Relaxed structures: Rh(001) on Bi2O3(010) (bismite structure)

The metal film is strained to fit the substrate, and the learned potential PET-MAD placed it. DFT then relaxed the substrate's upper half and the film's two nearest planes, with the rest of the film rigid.

The substrate's slab alone (48 Bi and 72 O atoms), relaxed in r2SCAN+rVV10:
120
Lattice="-9.7097 5.4016 0 -2.9315 -10.8032 0 0 0 33.82" pbc="T T F"
O -6.143 -6.751 5.5
O -8.402 -1.35 5.5
O -0.952 -1.35 5.5
Bi -7.759 -5.429 5.571
Bi -10.019 -0.028 5.571
Bi -2.568 -0.027 5.571
O -4.439 -9.305 6.56
O -6.699 -3.904 6.56
O -8.958 1.498 6.56
Bi -11.932 -2.929 6.684
Bi -4.482 -2.929 6.684
Bi -6.741 2.473 6.684
O -9.505 -4.035 6.834
O -2.055 -4.035 6.834
O -4.314 1.366 6.834
Bi -5.754 -7.738 7.325
O -8.327 -6.538 7.316
Bi -8.014 -2.336 7.325
O -10.586 -1.137 7.316
O -3.136 -1.137 7.316
Bi -10.273 3.065 7.325
O -3.58 -6.848 7.411
O -5.839 -1.447 7.411
O -8.098 3.955 7.411
Bi -9.928 -5.247 8.508
Bi -2.478 -5.247 8.508
O -11.755 -3.868 8.543
O -4.305 -3.868 8.543
Bi -4.737 0.155 8.508
O -6.564 1.534 8.543
O -7.99 -3.952 9.518
O -10.25 1.45 9.518
O -2.799 1.45 9.518
Bi -6.273 -5.293 9.622
Bi -8.533 0.109 9.622
Bi -1.083 0.109 9.622
O -7.391 -6.836 10.712
O -9.65 -1.435 10.712
O -2.2 -1.435 10.712
Bi -11.834 -2.463 10.757
Bi -4.383 -2.463 10.757
Bi -6.643 2.938 10.757
O -4.593 -6.67 10.879
O -6.852 -1.268 10.879
O -9.112 4.134 10.879
O -3.527 -9.563 11.366
O -5.786 -4.162 11.366
O -8.046 1.24 11.366
Bi -6.046 -8.346 11.454
O -10.474 -3.975 11.466
O -3.024 -3.975 11.466
Bi -8.305 -2.944 11.454
Bi -0.855 -2.945 11.454
O -5.283 1.427 11.466
Bi -11.579 -5.523 12.61
Bi -4.128 -5.523 12.61
Bi -6.388 -0.121 12.61
O -9.841 -6.896 12.72
O -2.39 -6.896 12.72
O -4.65 -1.495 12.72
O -6.098 -6.884 13.564
O -8.357 -1.495 13.574
O -0.913 -1.502 13.577
Bi -7.855 -5.511 13.686
Bi -10.111 -0.124 13.671
Bi -2.666 -0.137 13.669
O -4.49 -9.368 14.78
Bi -2.328 -8.345 14.793
O -6.737 -3.992 14.846
Bi -4.569 -2.958 14.847
O -8.995 1.407 14.803
Bi -6.829 2.466 14.814
O -2.057 -4.182 14.92
O -9.506 -4.143 14.915
O -4.315 1.234 14.904
O -8.291 -6.688 15.391
O -10.58 -1.273 15.398
O -3.125 -1.273 15.409
Bi -5.847 -7.863 15.505
Bi -8.103 -2.458 15.524
Bi -10.347 2.915 15.521
O -3.657 -6.843 15.576
O -5.916 -1.439 15.562
O -8.189 3.958 15.557
Bi -4.814 0.117 16.648
Bi -10.035 -5.278 16.675
Bi -2.511 -5.324 16.669
O -11.77 -3.971 16.715
O -6.526 1.452 16.742
O -4.254 -3.957 16.791
O -7.858 -3.861 17.723
Bi -0.997 0.11 17.667
O -2.828 1.509 17.713
Bi -6.201 -5.255 17.752
Bi -8.397 0.162 17.776
O -10.248 1.512 17.762
O -9.568 -1.469 18.803
O -7.196 -6.854 18.908
Bi -4.112 -2.26 18.948
O -2.081 -1.488 18.852
O -9.1 4.242 18.886
O -6.871 -1.129 19.011
Bi -6.521 3.163 19.037
O -10.281 -4.209 19.129
Bi -11.734 -2.422 19.051
O -4.433 -6.608 19.2
O -3.524 -9.535 19.344
O -8.031 1.429 19.445
Bi -5.924 -8.427 19.609
O -5.805 -4.16 19.574
Bi -8.354 -2.982 19.582
Bi -10.248 2.524 19.588
O -5.223 1.516 19.726
O -3.018 -3.92 19.84
Bi -11.432 -5.177 20.662
Bi -4.378 -5.193 20.717
O -4.548 -1.266 20.747
Bi -6.24 -0.039 20.714
O -9.845 -6.692 20.831
O -11.499 -2.778 21.035

The substrate's slab alone (48 Bi and 72 O atoms), relaxed in r2SCAN+rVV10:
120
Lattice="-9.7097 5.4016 0 -2.9315 -10.8032 0 0 0 33.82" pbc="T T F"
O -6.143 -6.751 5.5
O -8.402 -1.35 5.5
O -0.952 -1.35 5.5
Bi -7.759 -5.429 5.571
Bi -10.019 -0.028 5.571
Bi -2.568 -0.027 5.571
O -4.439 -9.305 6.56
O -6.699 -3.904 6.56
O -8.958 1.498 6.56
Bi -11.932 -2.929 6.684
Bi -4.482 -2.929 6.684
Bi -6.741 2.473 6.684
O -9.505 -4.035 6.834
O -2.055 -4.035 6.834
O -4.314 1.366 6.834
Bi -5.754 -7.738 7.325
O -8.327 -6.538 7.316
Bi -8.014 -2.336 7.325
O -10.586 -1.137 7.316
O -3.136 -1.137 7.316
Bi -10.273 3.065 7.325
O -3.58 -6.848 7.411
O -5.839 -1.447 7.411
O -8.098 3.955 7.411
Bi -9.928 -5.247 8.508
Bi -2.478 -5.247 8.508
O -11.755 -3.868 8.543
O -4.305 -3.868 8.543
Bi -4.737 0.155 8.508
O -6.564 1.534 8.543
O -7.99 -3.952 9.518
O -10.25 1.45 9.518
O -2.799 1.45 9.518
Bi -6.273 -5.293 9.622
Bi -8.533 0.109 9.622
Bi -1.083 0.109 9.622
O -7.391 -6.836 10.712
O -9.65 -1.435 10.712
O -2.2 -1.435 10.712
Bi -11.834 -2.463 10.757
Bi -4.383 -2.463 10.757
Bi -6.643 2.938 10.757
O -4.593 -6.67 10.879
O -6.852 -1.268 10.879
O -9.112 4.134 10.879
O -3.527 -9.563 11.366
O -5.786 -4.162 11.366
O -8.046 1.24 11.366
Bi -6.046 -8.346 11.454
O -10.474 -3.975 11.466
O -3.024 -3.975 11.466
Bi -8.305 -2.944 11.454
Bi -0.855 -2.945 11.454
O -5.283 1.427 11.466
Bi -11.579 -5.523 12.61
Bi -4.128 -5.523 12.61
Bi -6.388 -0.121 12.61
O -9.841 -6.896 12.72
O -2.39 -6.896 12.72
O -4.65 -1.495 12.72
O -6.104 -6.891 13.572
O -8.363 -1.49 13.572
O -0.913 -1.49 13.572
Bi -7.857 -5.521 13.671
Bi -10.117 -0.119 13.671
Bi -2.666 -0.119 13.671
O -4.487 -9.375 14.803
Bi -2.321 -8.35 14.809
O -6.747 -3.974 14.803
Bi -4.58 -2.949 14.809
O -9.006 1.428 14.803
Bi -6.84 2.453 14.809
O -9.507 -4.165 14.906
O -2.056 -4.165 14.906
O -4.316 1.236 14.906
O -8.321 -6.676 15.394
O -10.58 -1.274 15.394
O -3.13 -1.274 15.394
Bi -5.843 -7.861 15.517
Bi -8.103 -2.46 15.517
Bi -10.362 2.942 15.517
O -3.664 -6.841 15.554
O -5.924 -1.439 15.554
O -8.183 3.962 15.554
Bi -10.002 -5.295 16.649
Bi -2.552 -5.295 16.649
Bi -4.811 0.107 16.649
O -11.72 -3.956 16.742
O -4.269 -3.956 16.742
O -6.529 1.446 16.742
O -8.033 -3.89 17.742
O -10.292 1.512 17.742
O -2.842 1.512 17.742
Bi -6.206 -5.255 17.766
Bi -8.465 0.146 17.766
Bi -1.015 0.146 17.766
O -7.301 -6.861 18.859
Bi -11.737 -2.344 18.944
Bi -4.287 -2.344 18.944
O -9.561 -1.459 18.859
O -2.11 -1.459 18.86
Bi -6.546 3.058 18.943
O -4.599 -6.55 18.958
O -6.859 -1.149 18.958
O -9.118 4.253 18.958
O -3.516 -9.447 19.438
O -5.776 -4.046 19.438
O -8.035 1.356 19.438
Bi -5.948 -8.341 19.593
Bi -8.207 -2.94 19.593
Bi -10.466 2.462 19.593
O -10.422 -3.913 19.707
O -2.971 -3.913 19.707
O -5.231 1.489 19.707
Bi -11.48 -5.439 20.698
Bi -4.029 -5.439 20.698
Bi -6.289 -0.037 20.698
O -9.861 -6.761 20.767
O -2.41 -6.761 20.767
O -4.67 -1.359 20.767

The strained film alone (64 Rh atoms), relaxed in r2SCAN+rVV10:
64
Lattice="-9.7097 5.4016 0 -2.9315 -10.8032 0 0 0 33.82" pbc="T T F"
Rh -4.112 -10.137 23.048
Rh -6.539 -8.787 23.048
Rh -2.772 -7.774 23.048
Rh -8.967 -7.437 23.048
Rh -5.2 -6.424 23.048
Rh -11.394 -6.086 23.048
Rh -7.627 -5.073 23.048
Rh -3.86 -4.061 23.048
Rh -10.055 -3.723 23.048
Rh -6.287 -2.71 23.048
Rh -2.52 -1.697 23.048
Rh -8.715 -1.36 23.048
Rh -4.948 -0.347 23.048
Rh -11.142 -0.009 23.048
Rh -7.375 1.003 23.048
Rh -9.803 2.354 23.048
Rh -4.659 -8.28 24.812
Rh -7.086 -6.929 24.812
Rh -3.319 -5.917 24.812
Rh -9.513 -5.579 24.812
Rh -5.746 -4.566 24.812
Rh -11.941 -4.229 24.812
Rh -1.979 -3.553 24.812
Rh -8.174 -3.216 24.812
Rh -4.407 -2.203 24.812
Rh -10.601 -1.865 24.812
Rh -0.639 -1.19 24.812
Rh -6.834 -0.853 24.812
Rh -3.067 0.16 24.812
Rh -9.261 0.498 24.812
Rh -5.494 1.511 24.812
Rh -7.922 2.861 24.812
Rh -4.115 -10.136 26.659
Rh -6.542 -8.786 26.659
Rh -2.775 -7.773 26.659
Rh -8.97 -7.435 26.659
Rh -5.202 -6.423 26.659
Rh -11.397 -6.085 26.659
Rh -7.63 -5.072 26.659
Rh -3.863 -4.059 26.659
Rh -10.057 -3.722 26.659
Rh -6.29 -2.709 26.659
Rh -2.523 -1.696 26.659
Rh -8.717 -1.359 26.659
Rh -4.95 -0.346 26.659
Rh -11.145 -0.008 26.659
Rh -7.378 1.005 26.659
Rh -9.805 2.355 26.659
Rh -4.658 -8.279 28.553
Rh -7.086 -6.929 28.553
Rh -3.319 -5.916 28.553
Rh -9.513 -5.579 28.553
Rh -5.746 -4.566 28.553
Rh -11.941 -4.228 28.553
Rh -1.979 -3.553 28.553
Rh -8.174 -3.215 28.553
Rh -4.407 -2.203 28.553
Rh -10.601 -1.865 28.553
Rh -0.639 -1.19 28.553
Rh -6.834 -0.852 28.553
Rh -3.067 0.161 28.553
Rh -9.261 0.498 28.553
Rh -5.494 1.511 28.553
Rh -7.922 2.861 28.553
